Relaxed surfaces of In2SbTe (I41/amd)

Miller indices refer to the conventional cell with roughly a = 6.1 Å, c = 12.2 Å. A slab's termination, or an adsorbate's site, needn't be the most stable one. Unless it was free, the lattice is the bulk crystal's, which may come from another functional.

A (001) slab (12 In, 6 Sb and 6 Te atoms), relaxed in r2SCAN+rVV10:
24
Lattice="6.1097 0 0 0 6.1097 0 0 0 29.7096" pbc="T T F"
Te 3.055 1.527 7.131
Sb 0 4.582 7.059
In 0 1.527 7.326
In 3.055 4.582 7.422
In 0 4.582 10.024
In 3.055 1.527 10.219
Te 0 1.527 10.35
Sb 3.055 4.582 10.393
Sb 3.055 1.527 13.296
Te 0 4.582 13.298
In 0 1.527 13.431
In 3.055 4.582 13.376
In 3.055 1.527 16.279
In 0 4.582 16.333
Sb 0 1.527 16.413
Te 3.055 4.582 16.411
Sb 0 4.582 19.316
Te 3.055 1.527 19.359
In 0 1.527 19.49
In 3.055 4.582 19.686
In 0 4.582 22.288
In 3.055 1.527 22.384
Te 0 1.527 22.578
Sb 3.055 4.582 22.651

A (100) slab (16 In, 8 Sb and 8 Te atoms), relaxed in r2SCAN+rVV10:
32
Lattice="6.1097 0 0 0 12.2146 0 0 0 23.5045" pbc="T T F"
Te 1.527 4.614 6.936
Te 4.582 7.6 6.936
Sb 4.582 1.568 7.065
Sb 1.527 10.646 7.065
In 1.527 1.485 7.253
In 4.582 10.73 7.253
In 4.582 4.559 7.421
In 1.527 7.655 7.421
In 4.582 1.582 10.016
In 1.527 4.612 10
In 4.582 7.603 10
In 1.527 10.632 10.016
Te 1.527 1.539 10.246
Te 4.582 10.675 10.246
Sb 4.582 4.592 10.384
Sb 1.527 7.622 10.384
Sb 4.582 1.515 13.121
Sb 1.527 10.7 13.121
Te 1.527 4.568 13.259
Te 4.582 7.647 13.259
In 1.527 1.495 13.504
In 4.582 4.525 13.488
In 1.527 7.69 13.488
In 4.582 10.719 13.504
In 4.582 1.548 16.084
In 1.527 10.667 16.084
In 1.527 4.622 16.252
In 4.582 7.592 16.252
Sb 4.582 4.539 16.439
Sb 1.527 7.675 16.439
Te 1.527 1.493 16.569
Te 4.582 10.722 16.569

A (103) slab (16 In, 8 Sb and 8 Te atoms), relaxed in r2SCAN+rVV10:
32
Lattice="6.1097 0 0 -3.0548 11.013 0 0 0 27.0455" pbc="T T F"
Sb -1.527 5.696 7.123
In 1.527 5.872 7.442
Te -1.527 10.156 7.855
In 1.527 10.042 8.32
Te 1.527 3.306 8.881
In 4.582 3.506 8.99
In -1.527 7.603 9.373
Sb 1.527 7.557 9.874
In 1.527 0.725 10.433
Sb 4.582 0.942 10.54
In 1.527 4.994 11.466
Te 4.582 5.107 11.468
Te -1.527 9.279 12.188
In 1.527 9.37 12.311
Sb 1.527 2.516 13.137
In 4.582 2.537 13.051
Sb 1.527 6.791 13.909
In -1.527 6.771 13.994
In -1.527 10.951 14.734
Te 4.582 0.029 14.857
Te 4.582 4.201 15.578
In 1.527 4.314 15.58
Sb -1.527 8.366 16.506
In 1.527 8.583 16.612
Sb 1.527 1.75 17.171
In 4.582 1.705 17.673
In -1.527 5.802 18.055
Te 1.527 6.002 18.164
In -1.527 10.279 18.725
Te 1.527 10.165 19.19
In 1.527 3.436 19.603
Sb 4.582 3.612 19.922

A (101) slab (12 In, 6 Sb and 6 Te atoms), relaxed in r2SCAN+rVV10:
24
Lattice="6.1097 0 0 -3.0548 6.8287 0 0 0 29.4119" pbc="T T F"
Sb 1.527 1.507 7.117
In 4.582 1.54 7.347
Te -1.527 4.322 8.445
In 1.527 3.886 8.767
In 1.527 0.209 9.764
Te 1.527 6.77 9.911
In 4.582 2.857 11.148
Sb 1.527 2.683 11.436
Sb -1.527 5.489 12.588
In 1.527 5.413 12.713
Te 4.582 1.378 13.958
In 1.527 1.266 14.141
In -1.527 4.191 15.271
Te 1.527 4.079 15.454
In 4.582 0.045 16.699
Sb -1.527 6.798 16.824
Sb 4.582 2.775 17.976
In 1.527 2.601 18.264
Te 1.527 5.516 19.501
In -1.527 5.249 19.648
In 4.582 1.572 20.644
Te 1.527 1.136 20.967
In 1.527 3.918 22.065
Sb -1.527 3.951 22.295

A (301) slab (24 In, 12 Sb and 12 Te atoms), relaxed in r2SCAN+rVV10 with the first 20 atoms held:
48
Lattice="6.1097 0 0 -3.0548 18.5748 0 0 0 25.8907" pbc="T T F"
In -1.527 9.99 10.677
Te 1.527 10.04 10.685
Te -1.527 13.052 11.188
In 1.527 13.102 11.196
In -1.527 16.114 11.698
Sb 1.527 16.064 11.69
Sb 1.527 0.501 12.192
In 4.582 0.451 12.184
In 1.527 3.463 12.686
Te 4.582 3.513 12.694
Te 1.527 6.525 13.196
In 4.582 6.575 13.205
Sb -1.527 9.537 13.699
In 1.527 9.587 13.707
In -1.527 12.5 14.193
Sb 1.527 12.55 14.201
In 1.527 15.512 14.695
Te -1.527 15.562 14.703
In 1.527 0.049 15.214
Te 4.582 -0.001 15.205
Te 1.523 7.658 6.961
In 4.58 7.88 7.439
In 1.524 10.573 7.733
Sb -1.533 10.76 7.771
Sb 1.524 13.632 8.249
In -1.53 13.676 8.263
Te -1.529 16.668 8.42
In 1.527 16.539 8.798
Te 4.581 0.956 8.964
In 1.525 0.967 9.299
Sb 1.528 3.926 9.757
In 4.582 3.935 9.781
In 1.526 6.919 9.84
Sb 4.583 6.976 10.252
Sb 1.527 3.062 15.639
In 4.584 3.119 16.051
In 1.527 6.103 16.109
Sb 4.582 6.113 16.134
In 4.584 9.072 16.592
Te 1.528 9.083 16.926
In 1.528 12.075 17.093
Te -1.526 11.945 17.471
In -1.525 14.938 17.627
Sb 1.531 14.981 17.642
Sb -1.522 17.854 18.12
In 1.531 18.041 18.158
In 1.53 2.159 18.452
Te 4.587 2.381 18.929

A (301) slab (24 In, 12 Sb and 12 Te atoms), relaxed in r2SCAN+rVV10 with the first 20 atoms held:
48
Lattice="6.1097 0 0 -3.0548 18.5748 0 0 0 25.9074" pbc="T T F"
Sb 1.527 4.016 10.694
In 4.582 4.066 10.702
In 1.527 6.978 11.188
Sb 4.582 7.028 11.196
In -1.527 9.99 11.69
Te 1.527 10.04 11.698
Te -1.527 13.052 12.2
In 1.527 13.102 12.209
In -1.527 16.114 12.711
Sb 1.527 16.064 12.703
Sb 1.527 0.501 13.205
In 4.582 0.451 13.196
In 1.527 3.463 13.699
Te 4.582 3.513 13.707
Te 1.527 6.525 14.209
In 4.582 6.575 14.218
Sb -1.527 9.537 14.711
In 1.527 9.587 14.72
In -1.527 12.5 15.205
Sb 1.527 12.55 15.214
Sb 1.523 1.754 7.015
In 4.578 1.86 7.266
Te 4.575 4.835 7.416
In 1.523 4.545 7.813
Te 1.52 7.583 7.966
In 4.575 7.64 8.339
In 1.522 10.536 8.737
Sb -1.535 10.554 8.75
In -1.532 13.549 9.238
Sb 1.524 13.503 9.238
Te -1.53 16.61 9.426
In 1.525 16.419 9.836
In 1.524 1.042 9.891
Te 4.581 0.949 10.157
Te -1.526 15.617 15.75
In 1.531 15.523 16.017
In 1.53 0.147 16.072
Te 1.53 18.53 16.482
In 4.587 3.016 16.67
Sb 1.531 3.062 16.67
In 1.533 6.029 17.171
Sb 4.59 6.012 17.157
In 4.589 8.925 17.568
Te 1.534 8.982 17.941
In 1.532 12.02 18.094
Te -1.521 11.73 18.491
In -1.523 14.706 18.642
Sb 1.532 14.811 18.892

A (105) slab (20 In, 10 Sb and 10 Te atoms), relaxed in r2SCAN+rVV10:
40
Lattice="6.1097 0 0 -3.0548 16.4499 0 0 0 25.2086" pbc="T T F"
Sb 1.526 0.167 7.017
In 4.581 0.399 7.359
Te 4.583 7.343 7.719
In 1.528 7.072 8.121
Te 1.526 14.008 8.223
In -1.529 14.151 8.533
Sb 1.528 4.196 8.718
In 4.583 4.667 9.017
Sb -1.529 11.242 9.165
In 1.526 11.329 9.612
In 1.526 1.386 9.684
Te 4.582 1.672 10.064
In -1.528 8.494 10.514
Te 1.528 8.505 10.708
In 1.527 15.305 11.067
Sb -1.528 15.271 11.295
In 1.528 5.42 11.435
Sb 4.582 5.623 11.808
In -1.528 12.292 11.924
Te 1.527 12.54 12.317
Te 1.528 2.772 12.892
In 4.583 3.02 13.284
Sb -1.527 9.689 13.401
In 1.527 9.892 13.773
Sb 4.582 0.041 13.914
In 1.528 0.007 14.141
Te 1.527 6.807 14.5
In 4.582 6.818 14.695
Te -1.528 13.64 15.144
In 1.528 13.926 15.524
In 1.528 3.983 15.597
Sb 4.583 4.07 16.043
In -1.528 10.645 16.192
Sb 1.527 11.116 16.49
In 4.584 1.161 16.675
Te 1.529 1.303 16.986
In 1.527 8.24 17.088
Te 4.581 7.969 17.489
In -1.526 14.913 17.85
Sb 1.529 15.145 18.191

A (105) slab (32 In, 16 Sb and 16 Te atoms), relaxed in r2SCAN+rVV10:
64
Lattice="6.1097 0 0 -3.0548 16.4499 0 0 0 32.0135" pbc="T T F"
Sb 1.529 0.191 6.978
In 4.584 0.412 7.307
Te 4.583 7.427 7.685
In 1.529 7.083 8.007
Te 1.528 14.063 8.305
In -1.527 14.194 8.545
Sb 1.528 4.287 8.902
In 4.584 4.764 9.019
Sb -1.527 11.331 9.385
In 1.528 1.419 9.625
In 1.527 11.356 9.63
Te 4.583 1.714 10.064
In -1.527 8.486 10.528
Te 1.528 8.501 10.682
In 1.528 15.334 11.123
Sb -1.526 15.376 11.277
In 1.527 5.499 11.599
Sb 4.583 5.686 11.849
In -1.526 12.388 12.142
Te 1.528 12.532 12.386
In 4.582 2.854 12.938
Te 1.528 2.838 12.997
Sb -1.526 9.638 13.435
In 1.529 9.647 13.522
Sb 4.582 0.007 14.005
In 1.528 0.019 14.065
Te 1.528 6.797 14.611
In 4.583 6.806 14.613
Te -1.527 13.612 15.083
In 1.527 13.653 15.243
In 1.527 3.976 15.784
Sb 4.582 3.972 15.753
In -1.527 10.766 16.23
Sb 1.527 10.771 16.261
In 4.582 1.09 16.77
Te 1.527 1.13 16.931
In 1.527 7.937 17.4
Te 4.581 7.946 17.403
In -1.528 14.724 17.949
Sb 1.528 14.736 18.009
In 4.581 5.096 18.491
Sb 1.526 5.104 18.578
Te -1.528 11.905 19.017
In 1.528 11.889 19.075
Te 4.582 2.211 19.628
In 1.526 2.355 19.872
Sb 1.527 9.056 20.165
In -1.527 9.244 20.415
Sb -1.529 15.817 20.737
In 1.527 15.859 20.89
Te 4.581 6.242 21.332
In 1.527 6.257 21.486
Te 1.526 13.028 21.949
In 4.582 3.386 22.383
In -1.528 13.324 22.389
Sb 1.527 3.412 22.628
In 1.526 9.979 22.995
Sb -1.528 10.456 23.111
In 1.527 0.549 23.469
Te 4.582 0.68 23.709
In 4.581 7.66 24.006
Te 1.527 7.316 24.329
In 1.525 14.33 24.706
Sb -1.529 14.552 25.036

A (312) slab (24 In, 12 Sb and 12 Te atoms), relaxed in r2SCAN+rVV10 with the first 20 atoms held:
48
Lattice="7.4808 0 0 -2.4987 16.5435 0 0 0 25.3924" pbc="T T F"
Sb 3.116 1.315 10.854
Sb 4.361 5.451 10.854
Te 5.607 9.587 10.854
Te -0.629 13.723 10.854
In 5.567 2.794 11.76
In -0.668 6.93 11.76
In 0.66 11.116 11.79
In 1.906 15.252 11.79
Sb 6.856 0.187 12.696
Te 0.621 4.323 12.696
Te 1.866 8.459 12.696
Sb 3.112 12.595 12.696
In 1.827 1.666 13.602
In 3.155 5.852 13.633
In 4.401 9.988 13.633
In -1.917 14.074 13.602
Te 4.361 3.195 14.538
Sb 5.607 7.331 14.538
Sb -0.629 11.467 14.538
Te 0.617 15.603 14.538
Te 3.472 3.736 6.983
Sb -0.046 15.817 6.953
In -0.539 9.17 8.041
In 4.258 1.158 8.129
In 5.701 4.812 8.376
In 1.046 13.598 8.352
Te 3.764 14.544 8.516
Te 6.938 2.219 8.89
Sb 0.517 6.455 9.026
Sb 1.808 10.853 9.013
In -1.483 16.27 9.441
In 2.051 3.963 9.609
In 3.01 8.071 9.965
In 4.193 12.209 10.106
In 5.775 0.573 15.286
In -0.523 4.711 15.427
In 0.436 8.82 15.783
In 1.471 13.055 15.951
Sb 0.68 1.929 16.379
Sb 1.97 6.327 16.366
Te 3.03 10.563 16.502
Te 3.705 14.781 16.876
In 4.267 7.97 17.016
In -1.057 15.727 17.041
In 5.71 11.624 17.263
In 3.026 3.612 17.352
Te -0.984 9.046 18.409
Sb 0.035 13.508 18.439

A (105) slab (20 In, 10 Sb and 10 Te atoms), relaxed in r2SCAN+rVV10 with the first 16 atoms held:
40
Lattice="6.1097 0 0 -3.0548 16.4499 0 0 0 27.3828" pbc="T T F"
Te 4.582 7.938 11.707
In 1.527 7.957 11.754
Sb 1.527 14.745 12.274
In -1.527 14.764 12.321
Sb 1.527 5.102 12.841
In 4.582 5.083 12.794
Te -1.527 11.908 13.408
In 1.527 11.89 13.361
In 1.527 2.284 14.022
Te 4.582 2.265 13.975
Sb 1.527 9.072 14.542
In -1.527 9.091 14.589
Sb -1.527 15.879 15.109
In 1.527 15.86 15.062
In 1.527 6.217 15.629
Te 4.582 6.235 15.676
Te 1.525 2.786 7.18
In 4.581 2.461 7.526
Sb 1.526 16.029 8.056
In -1.529 16.416 8.278
Te -1.528 13.474 9.321
In 1.528 13.504 9.61
In 1.524 3.825 9.99
Sb 4.578 3.854 10.078
Sb 1.526 10.708 10.535
In 4.58 0.946 10.731
In -1.529 10.824 10.695
Te 1.526 1.049 11.115
Te 1.529 13.125 16.268
In 4.583 3.35 16.688
In -1.525 13.227 16.652
Sb 1.529 3.465 16.848
Sb -1.524 10.319 17.305
In 1.531 10.348 17.393
In 1.527 0.669 17.773
Te 4.583 0.7 18.062
In 1.529 14.207 19.104
Sb -1.526 14.594 19.327
In -1.526 11.713 19.856
Te 1.53 11.388 20.203

A (321) slab (28 In, 14 Sb and 14 Te atoms), relaxed in r2SCAN+rVV10 with the first 20 atoms held:
56
Lattice="7.4808 0 0 2.4872 18.1563 0 0 0 25.6834" pbc="T T F"
In 6.813 8.279 10.946
Te 8.098 17.385 10.953
In 0.664 0.97 11.38
Te 1.866 10.02 11.373
Sb 3.116 2.655 11.793
In 4.401 11.761 11.8
In 5.567 4.339 12.205
Sb 6.852 13.446 12.212
Te 8.102 6.08 12.632
In 9.304 15.13 12.625
In 3.155 7.822 13.058
Te 4.357 16.871 13.051
In 4.405 0.456 13.478
Sb 5.607 9.506 13.471
Sb 6.856 2.141 13.891
In 8.058 11.19 13.884
In 1.827 3.825 14.303
Te 3.112 12.932 14.31
Te 4.361 5.566 14.73
In 5.646 14.673 14.737
In 0.874 1.95 6.947
Sb 2.145 11.103 7.073
Te 3.339 3.854 7.403
Te 6.709 14.413 7.825
In 4.359 12.665 7.966
In 5.633 5.419 8.401
Sb 8.038 7.059 8.547
In 9.376 16.075 8.529
In 3.021 9.021 8.861
Sb 4.351 17.944 8.932
In 4.123 1.685 9.243
Te 5.777 10.518 9.26
In 8.202 12.294 9.358
Te 6.862 3.03 9.532
In 1.89 4.919 9.981
Sb 3.096 13.949 10.28
In 5.606 15.649 10.363
Sb 4.19 6.733 10.498
Sb 8.269 16.219 15.185
In 6.853 7.303 15.321
Sb 1.882 9.002 15.403
In 3.088 18.033 15.702
Te 3.11 1.766 16.151
In 4.258 10.657 16.325
In 5.849 3.11 16.441
Te 6.683 12.434 16.424
Sb 8.108 5.008 16.751
In 1.957 13.931 16.822
Sb 4.421 15.893 17.136
In 3.083 6.876 17.155
In 6.826 17.533 17.282
In 8.1 10.286 17.717
Te 5.751 8.539 17.859
Te 6.633 0.941 18.28
Sb 2.833 11.849 18.61
In 1.617 2.846 18.737

A (323) slab (28 In, 14 Sb and 14 Te atoms), relaxed in r2SCAN+rVV10 with the first 20 atoms held:
56
Lattice="11.4289 0 0 -4.8941 12.7504 0 0 0 24.8999" pbc="T T F"
Te 4.49 4.652 10.69
In 2.07 10.989 10.709
Te 0.409 6.011 11.081
In -2.065 12.424 11.062
In 10.176 1.033 11.453
Sb 7.756 7.37 11.472
In 6.149 2.315 11.883
Sb 3.675 8.728 11.863
In 2.068 3.674 12.274
Te -0.406 10.087 12.254
In 9.361 5.109 12.626
Te 6.941 11.446 12.646
Sb 7.754 0.054 13.037
In 5.28 6.468 13.017
Sb 3.672 1.413 13.428
In 1.252 7.75 13.447
Te -0.409 2.772 13.819
In -2.829 9.109 13.838
Te 6.939 4.13 14.21
In 4.464 10.544 14.19
Sb 2.377 4.903 6.9
In -0.436 11.175 7.255
Te -1.863 6.327 7.539
In 0.436 0.13 7.639
In 8.055 1.719 7.775
Te 5.625 7.751 7.858
In 3.484 2.932 8.584
In 0.106 4.553 8.586
Sb 1.42 9.187 8.551
In 3.141 6.827 8.916
Sb -2.87 10.587 8.951
Te 5.285 0.772 9.079
Te 4.484 11.982 9.105
In 7.232 5.734 9.15
In -1.096 8.314 9.666
Sb 1.044 2.087 9.939
In 6.021 9.572 10.188
Sb 8.42 3.322 10.42
Sb 3.009 5.461 14.48
In 0.514 11.961 14.711
Sb -1.044 6.696 14.961
In 1.096 0.469 15.234
In 4.197 3.049 15.75
Te 6.143 8.011 15.821
Te 2.051 9.551 15.795
Sb -2.024 10.946 15.948
In 8.288 1.956 15.984
In -0.106 4.23 16.314
In 7.945 5.851 16.316
Sb 5.115 12.346 16.349
Te 5.803 1.031 17.042
In 3.374 7.064 17.125
In -0.436 8.653 17.26
Te 1.863 2.456 17.361
In 6.971 10.358 17.645
Sb 9.051 3.88 18

A (321) slab (28 In, 14 Sb and 14 Te atoms), relaxed in r2SCAN+rVV10 with the first 20 atoms held:
56
Lattice="7.4808 0 0 2.4872 18.1563 0 0 0 25.6695" pbc="T T F"
Sb 3.112 13.96 10.946
In 1.91 4.91 10.953
Sb 4.361 6.594 11.366
In 5.564 15.644 11.359
In 6.813 8.279 11.779
Te 8.098 17.385 11.786
In 0.664 0.97 12.212
Te 1.866 10.02 12.205
Sb 3.116 2.655 12.625
In 4.401 11.761 12.632
In 5.567 4.339 13.038
Sb 6.852 13.446 13.045
Te 8.102 6.08 13.464
In 9.304 15.13 13.457
In 3.155 7.822 13.891
Te 4.357 16.871 13.884
In 4.405 0.456 14.31
Sb 5.607 9.506 14.303
Sb 6.856 2.141 14.723
In 8.058 11.19 14.716
Te 4.58 7.882 6.978
In 5.724 16.927 7.229
Sb 5.937 0.225 7.505
In 6.931 9.204 7.895
Sb 1.673 11.11 8.044
In 0.73 1.867 8.347
Te 3.063 3.688 8.301
In 4.296 12.779 8.526
Te 6.834 14.506 8.709
In 5.456 5.709 8.793
In 3.015 8.848 9.339
In 9.338 16.3 9.34
Sb 8.131 7.058 9.411
In 4.427 1.464 9.741
Sb 4.454 17.886 9.86
Te 5.516 10.545 10.125
Te 6.822 3.193 10.544
In 8.087 12.283 10.531
In 1.881 3.817 15.138
Te 3.146 12.907 15.126
Te 4.452 5.556 15.544
Sb 8.002 16.37 15.809
In 5.541 14.636 15.928
In 6.953 7.253 16.33
Sb 1.837 9.042 16.258
In 3.117 17.956 16.33
In 4.512 10.392 16.876
Te 3.135 1.594 16.961
In 5.672 3.321 17.144
In 9.238 14.233 17.323
Te 6.905 12.413 17.369
Sb 0.814 4.99 17.626
In 3.037 6.897 17.774
Sb 4.031 15.875 18.165
In 6.731 17.329 18.441
Te 5.388 8.218 18.691

A (211) slab (16 In, 8 Sb and 8 Te atoms), relaxed in r2SCAN+rVV10 with the first 12 atoms held:
32
Lattice="7.4808 0 0 -0.0038 11.4289 0 0 0 24.3391" pbc="T T F"
In 0.664 0.435 10.514
Sb 4.361 6.122 10.503
Sb 3.116 2.04 11.17
In 6.813 7.728 11.159
In 5.567 3.646 11.825
Te 1.866 9.388 11.836
Te 0.621 5.306 12.503
In 4.401 11.047 12.514
Sb 6.856 1.224 13.169
In 3.155 6.965 13.181
In 1.827 2.829 13.825
Sb 5.607 8.571 13.836
Te 3.518 3.789 6.915
In 7.2 9.35 7.181
Sb 2.045 11.056 7.965
In 5.699 5.158 8.143
In 4.272 1.448 8.551
Sb 0.59 6.802 8.558
Te 6.973 2.735 9.048
In 3.048 8.662 9.271
In 2.073 4.4 9.454
Te 5.692 10.22 9.722
Te 4.276 4.473 14.617
In 0.414 10.293 14.885
In 6.92 6.031 15.068
Te 2.999 0.53 15.291
In 5.7 1.816 15.788
Sb 1.897 7.892 15.781
In 4.269 9.535 16.196
Sb 0.442 3.638 16.374
In 2.768 5.343 17.158
Te 6.45 10.904 17.424

A (312) slab (24 In, 12 Sb and 12 Te atoms), relaxed in r2SCAN+rVV10 with the first 20 atoms held:
48
Lattice="7.4808 0 0 -2.4987 16.5435 0 0 0 27.2039" pbc="T T F"
Te 3.116 3.572 11.76
Te 4.361 7.708 11.76
Sb 5.607 11.844 11.76
Sb -0.629 15.979 11.76
In 4.322 0.915 12.666
In 5.65 5.101 12.696
In -0.585 9.236 12.696
In 0.578 13.322 12.666
Te 6.856 2.444 13.602
Sb 0.621 6.579 13.602
Sb 1.866 10.715 13.602
Te 3.112 14.851 13.602
In 1.91 3.972 14.538
In 3.072 8.058 14.508
In 4.318 12.194 14.508
In -1.835 16.38 14.538
Sb 3.116 1.315 15.444
Sb 4.361 5.451 15.444
Te 5.607 9.587 15.444
Te -0.629 13.723 15.444
In 0.901 4.25 7.397
Te 2.18 1.515 7.874
Sb 3.398 5.811 8.113
In 4.363 3.213 9.078
In 5.774 7.044 9.284
In 0.919 15.741 9.333
Te 1.857 13.013 9.723
Te 0.534 8.848 9.823
Sb 5.774 0.676 10.018
Sb -0.474 4.542 10.095
In 0.887 1.915 10.534
In 1.86 6.32 10.605
In 4.204 14.424 10.898
In 3.023 10.493 10.952
In 5.764 2.871 16.305
In -0.536 6.802 16.252
In 0.627 10.975 16.599
In 1.6 15.38 16.67
Sb 2.961 12.753 17.109
Sb 6.693 0.076 17.186
Te 1.954 8.447 17.38
Te 0.63 4.282 17.481
In 1.568 1.554 17.871
In 4.194 10.251 17.92
In -1.876 14.082 18.126
Sb -0.911 11.484 19.091
Te 0.307 15.78 19.33
In 1.586 13.045 19.807

A (323) slab (28 In, 14 Sb and 14 Te atoms), relaxed in r2SCAN+rVV10 with the first 24 atoms held:
56
Lattice="11.4289 0 0 -4.8941 12.7504 0 0 0 27.2466" pbc="T T F"
In -0.381 4.196 11.492
Sb -2.855 10.609 11.472
In 6.967 5.554 11.883
Te 4.493 11.968 11.863
In 2.831 6.989 12.235
Te 5.306 0.576 12.254
Sb 1.224 1.935 12.646
In -1.25 8.348 12.626
Sb 8.572 3.294 13.037
In 6.152 9.631 13.056
Te 4.49 4.652 13.428
In 2.07 10.989 13.447
Te 0.409 6.011 13.819
In -2.065 12.424 13.799
In 10.176 1.033 14.19
Sb 7.756 7.37 14.21
In 6.149 2.315 14.621
Sb 3.675 8.728 14.601
In 2.068 3.674 15.012
Te -0.406 10.087 14.992
In 9.361 5.109 15.364
Te 6.941 11.446 15.383
Sb 7.754 0.054 15.774
In 5.28 6.468 15.755
Te 2.729 8.156 7.268
In 5.362 1.93 7.457
Sb 2.015 12.329 8.454
Te 2.697 0.984 8.585
In 4.27 6.144 8.731
In 0.644 7.343 9.156
Sb 6.119 3.955 9.546
In 3.391 9.982 9.537
In -0.467 11.673 9.904
Sb 2.011 5.008 10.072
Te -1.968 6.502 10.259
In 0.548 0.113 10.505
In 7.641 1.463 10.628
Te 5.408 8.076 10.567
In 3.697 2.75 10.844
Sb 1.142 9.291 11.231
Sb 3.758 1.372 16.016
In 1.202 7.913 16.402
In -2.742 9.2 16.619
Te -0.509 2.587 16.68
In 4.351 10.55 16.742
Te 6.867 4.162 16.988
Sb 2.888 5.656 17.174
In 0.472 11.741 17.343
In 1.508 0.681 17.71
Sb -1.22 6.709 17.701
In 4.256 3.321 18.091
In 0.629 4.52 18.516
Te 2.202 9.679 18.662
Sb -2.01 11.085 18.792
In -0.462 8.733 19.79
Te 2.17 2.507 19.979

A (111) slab (24 In, 12 Sb and 12 Te atoms), relaxed in r2SCAN+rVV10 with the first 16 atoms held:
48
Lattice="8.6404 0 0 -4.3202 12.9561 0 0 0 25.5743" pbc="T T F"
In 3.24 0.311 11.243
In 7.56 0.407 11.277
Te 1.08 6.837 11.26
Sb 5.4 6.837 11.26
Sb -1.08 3.238 12.278
Te 3.24 3.238 12.278
In 5.4 9.668 12.261
In 1.08 9.764 12.295
In -1.08 6.069 13.279
In 3.24 6.165 13.313
Te -3.24 12.595 13.296
Sb 1.08 12.595 13.296
In 5.4 2.47 14.298
In 1.08 2.565 14.331
Te -1.08 8.996 14.315
Sb 3.24 8.996 14.315
In 7.77 1.858 6.935
Te 5.385 8.58 7.14
Sb 0.998 8.384 7.168
In 3.059 1.943 7.259
Te -0.988 4.713 8.163
Sb 3.398 4.655 8.392
In 0.996 10.911 8.436
In -3.166 11.022 8.53
Te 5.436 0.825 8.815
In 3.198 7.559 8.846
In -1.12 7.635 9.026
Sb 1.032 0.874 9.207
In 1.116 4.094 10.109
In 5.582 4.102 10.18
Te 3.221 10.45 10.295
Sb -1.059 10.414 10.418
Sb 1.059 5.419 15.157
Te 5.419 5.383 15.28
In 3.058 11.731 15.395
In -1.116 11.739 15.465
Sb 3.288 2.003 16.367
In 1.12 8.198 16.548
In 5.442 8.273 16.728
Te 7.525 2.051 16.759
In 3.166 4.81 17.044
In -0.996 4.922 17.139
Sb -3.398 11.178 17.182
Te 0.988 11.12 17.411
In 1.261 0.933 18.315
Te 3.256 7.252 18.434
Sb -0.998 7.449 18.406
In 5.19 1.019 18.639

A (116) slab (24 In, 12 Sb and 12 Te atoms), relaxed in r2SCAN+rVV10 with the first 20 atoms held:
48
Lattice="8.6404 0 0 0 14.3274 0 0 0 25.3893" pbc="T T F"
Te 1.08 2.277 10.853
Sb 5.4 2.277 10.853
Sb 3.24 9.441 10.853
Te 7.56 9.441 10.853
In 7.56 0.302 11.728
In 1.08 7.465 11.728
In 3.24 0.345 11.82
In 5.4 7.508 11.82
Te 3.24 5.533 12.695
Sb 7.56 5.533 12.695
Sb 1.08 12.697 12.695
Te 5.4 12.697 12.695
In 5.4 3.557 13.57
In 3.24 10.721 13.57
In 1.08 3.6 13.661
In 7.56 10.764 13.661
Sb 3.24 1.625 14.536
Te 7.56 1.625 14.536
Te 1.08 8.789 14.536
Sb 5.4 8.789 14.536
Sb 5.411 9.652 6.937
Te 7.684 2.6 7.084
In 3.471 7.971 8.276
In 7.32 7.97 8.284
In 0.761 0.714 8.387
In 5.754 0.804 8.398
Te 5.39 5.807 8.59
Te 3.225 13.412 8.611
Sb 1.055 6.322 8.963
Sb 7.527 13.001 9.155
In 5.264 11.107 9.423
In 7.592 4.135 9.705
In 3.245 4.303 10.024
In 1.266 11.48 10.045
In 7.375 6.749 15.344
In 5.395 13.926 15.365
In 1.048 14.095 15.684
In 3.377 7.122 15.966
Sb 1.113 5.228 16.234
Sb 7.585 11.907 16.426
Te 5.415 4.818 16.778
Te 3.25 12.423 16.799
In 2.886 3.098 16.992
In 7.879 3.188 17.002
In 1.32 10.26 17.106
In 5.17 10.258 17.114
Te 0.956 1.302 18.305
Sb 3.229 8.577 18.452
